Relaxed structures: Fd-3m LaPt2(111) on Pm-3m VIr3(111)

1 cell of LaPt2(111) on 1 of VIr3(111), with [01-1] along [10-1]; the film is strained by −2.6% and −2.6% in the plane and +2.6% along its normal. The learned potential PET-MAD placed the film on the substrate, for up to three pairs of terminations. DFT then relaxed up to 6 Å on each side of the interface, with the rest of the substrate held and the rest of the film rigid, and the same atoms of each slab alone.

The interface (18 Ir, 6 La, 12 Pt and 6 V atoms), relaxed in r2SCAN+rVV10:
42
Lattice="5.3735 0 0 -2.6868 4.6536 0 0 0 40.32" pbc="T T F"
Ir 0.002 1.585 7.095
Ir -1.313 3.859 7.096
Ir 1.316 3.86 7.095
V 2.688 1.549 7.155
V -0.003 3.103 9.134
Ir 1.338 0.774 9.229
Ir 4.033 0.774 9.227
Ir 2.687 3.108 9.229
Ir 2.688 0.005 11.424
Ir 1.345 2.324 11.424
Ir 4.027 2.327 11.424
V -2.682 4.653 11.478
V 2.69 1.55 13.549
Ir 0.004 1.55 13.624
Ir -1.335 3.874 13.627
Ir 1.347 3.876 13.624
Ir 1.335 0.772 15.825
Ir 4.039 0.771 15.825
Ir 2.686 3.113 15.825
V 0.003 3.102 15.864
V -2.677 4.649 17.899
Ir -1.306 2.345 17.979
Ir 1.316 2.343 17.98
Ir 0.004 4.613 17.978
Pt 0.012 3.098 20.246
La 2.699 1.547 20.55
Pt 0.009 1.543 22.48
Pt -1.34 3.88 22.475
Pt 1.358 3.878 22.48
La 2.7 1.548 24.042
Pt -2.675 4.65 24.776
La 0.009 3.103 25.309
Pt 1.352 0.776 27.039
Pt 4.038 0.776 27.049
Pt 2.698 3.106 27.048
La 0.003 3.101 28.745
Pt 2.688 1.55 29.336
La 0.004 0.003 29.905
Pt 2.685 0.001 31.679
Pt -1.322 2.328 31.665
Pt 1.351 2.347 31.673
La 2.678 4.651 33.224

The slab of Pm-3m VIr3(111) alone (18 Ir and 6 V atoms), relaxed in r2SCAN+rVV10:
24
Lattice="5.3735 0 0 -2.6868 4.6536 0 0 0 24" pbc="T T F"
V 2.688 1.549 6.633
Ir 0.002 1.585 6.573
Ir -1.313 3.859 6.574
Ir 1.316 3.86 6.572
V -0.003 3.103 8.612
Ir 1.338 0.774 8.707
Ir 4.033 0.774 8.705
Ir 2.687 3.108 8.707
Ir 2.688 0.005 10.902
Ir 1.345 2.324 10.902
Ir 4.027 2.327 10.902
V -2.682 4.653 10.956
V 2.694 1.548 13.04
Ir 0.002 1.548 13.099
Ir -1.341 3.877 13.101
Ir 1.348 3.878 13.099
Ir 1.339 0.775 15.287
Ir 4.031 0.776 15.287
Ir 2.686 3.108 15.287
V -0.005 3.107 15.408
Ir -1.312 2.347 17.432
Ir 1.306 2.349 17.433
V -2.671 4.646 17.362
Ir 0 4.617 17.432

The strained slab of Fd-3m LaPt2(111) alone (6 La and 12 Pt atoms), relaxed in r2SCAN+rVV10:
18
Lattice="5.3735 0 0 -2.6868 4.6536 0 0 0 26.88" pbc="T T F"
Pt 0.017 3.111 6.965
La 2.689 1.559 7.233
Pt 0.015 1.556 9.21
Pt -1.33 3.874 9.214
Pt 1.35 3.879 9.214
La 2.699 1.552 10.791
Pt 0.005 0.004 11.469
La 0.004 3.108 12.058
Pt 1.356 0.777 13.75
Pt 4.041 0.776 13.761
Pt 2.702 3.106 13.759
La 0.007 3.101 15.456
Pt 2.692 1.55 16.048
La 0.007 0.004 16.617
Pt 2.689 0.001 18.39
Pt -1.319 2.329 18.376
Pt 1.355 2.348 18.385
La 2.682 4.651 19.935

The interface (18 Ir, 6 La, 12 Pt and 6 V atoms), relaxed in r2SCAN+rVV10:
42
Lattice="5.3735 0 0 -2.6868 4.6536 0 0 0 38.4" pbc="T T F"
V 2.688 1.549 6.84
Ir 0.002 1.585 6.78
Ir -1.313 3.859 6.781
Ir 1.316 3.86 6.78
V -0.003 3.103 8.82
Ir 1.338 0.774 8.915
Ir 4.033 0.774 8.912
Ir 2.687 3.108 8.914
Ir 2.688 0.005 11.109
Ir 1.345 2.324 11.11
Ir 4.027 2.327 11.109
V -2.682 4.653 11.163
Ir 0.004 1.55 13.318
V 2.687 1.55 13.257
Ir -1.338 3.876 13.317
Ir 1.344 3.875 13.286
Ir 4.007 0.739 15.483
Ir 1.328 0.761 15.522
Ir 2.649 3.093 15.479
V 0.1 3.153 15.545
Ir -1.235 2.375 17.498
V -2.681 4.644 17.67
Ir 2.714 0.017 17.764
Ir 1.381 2.34 17.755
La 3.607 2.081 19.998
Pt 0.963 0.548 20.095
La 0.941 3.641 20.644
Pt -0.294 1.349 22.561
Pt 2.371 1.37 22.578
Pt -1.646 3.712 22.568
La 1.055 3.699 24.175
Pt 3.746 2.152 24.852
La 1.053 0.602 25.422
Pt 3.744 0.604 27.124
Pt -0.289 2.928 27.116
Pt 2.396 2.928 27.126
La 1.049 0.598 28.859
Pt 1.048 3.7 29.369
La 3.734 2.151 30.428
Pt 1.048 2.137 31.625
Pt -0.315 4.492 31.621
Pt 2.407 4.492 31.623

The strained slab of Fd-3m LaPt2(111) alone (6 La and 12 Pt atoms), relaxed in r2SCAN+rVV10:
18
Lattice="5.3735 0 0 -2.6868 4.6536 0 0 0 25.6" pbc="T T F"
La 3.771 2.13 6.828
Pt 1.084 0.577 7.433
La 1.08 3.685 8.109
Pt -0.274 1.366 9.732
Pt 2.42 1.366 9.746
Pt -1.615 3.686 9.75
La 1.081 3.686 11.483
Pt 3.759 2.137 12.059
La 1.073 0.588 12.648
Pt 3.764 0.591 14.35
Pt -0.269 2.915 14.341
Pt 2.416 2.914 14.351
La 1.069 0.585 16.084
Pt 1.068 3.687 16.594
La 3.754 2.138 17.653
Pt 1.068 2.124 18.85
Pt -0.295 4.479 18.846
Pt 2.427 4.479 18.848

The interface (18 Ir, 6 La, 12 Pt and 6 V atoms), relaxed in r2SCAN+rVV10:
42
Lattice="5.3735 0 0 -2.6868 4.6536 0 0 0 40.32" pbc="T T F"
Ir 0.002 1.585 6.895
Ir -1.313 3.859 6.896
Ir 1.316 3.86 6.894
V 2.688 1.549 6.955
V -0.003 3.103 8.934
Ir 1.338 0.774 9.029
Ir 4.033 0.774 9.027
Ir 2.687 3.108 9.029
Ir 2.688 0.005 11.224
Ir 1.345 2.324 11.224
Ir 4.027 2.327 11.224
V -2.682 4.653 11.277
V 2.693 1.549 13.347
Ir 0.002 1.556 13.426
Ir -1.333 3.874 13.43
Ir 1.342 3.875 13.425
Ir 1.338 0.778 15.617
Ir 4.032 0.775 15.612
V 0.001 3.106 15.649
Ir 2.683 3.109 15.616
V -2.673 4.649 17.69
Ir -1.298 2.356 17.767
Ir 1.302 2.354 17.772
Ir -0.001 4.605 17.769
La 2.736 1.549 20.257
Pt 0.048 1.553 22.134
Pt -1.321 3.892 22.123
Pt 1.391 3.908 22.131
La 2.717 1.574 23.687
Pt 0.034 3.127 24.393
La 0.04 0.019 24.967
Pt 2.718 0.024 26.673
Pt -1.308 2.349 26.672
Pt 1.375 2.351 26.663
La 0.026 0.026 28.363
Pt 2.714 1.579 28.951
La 0.028 3.129 29.63
Pt 1.373 0.803 31.224
Pt 4.059 0.801 31.228
Pt 2.717 3.13 31.232
La 0.028 3.14 33.236
Pt 0.038 0.046 33.478

The strained slab of Fd-3m LaPt2(111) alone (6 La and 12 Pt atoms), relaxed in r2SCAN+rVV10:
18
Lattice="5.3735 0 0 -2.6868 4.6536 0 0 0 26.88" pbc="T T F"
La 2.724 1.565 6.955
Pt 0.198 1.58 8.517
Pt -1.396 3.779 8.526
Pt 1.311 4.059 8.511
La 2.728 1.588 10.272
Pt 0.047 3.141 10.829
La 0.055 0.032 11.424
Pt 2.729 0.034 13.137
Pt -1.296 2.358 13.135
Pt 1.387 2.36 13.126
La 0.038 0.035 14.826
Pt 2.725 1.588 15.414
La 0.04 3.138 16.093
Pt 1.385 0.812 17.688
Pt 4.071 0.81 17.691
Pt 2.729 3.14 17.696
La 0.039 3.149 19.7
Pt 0.05 0.055 19.941
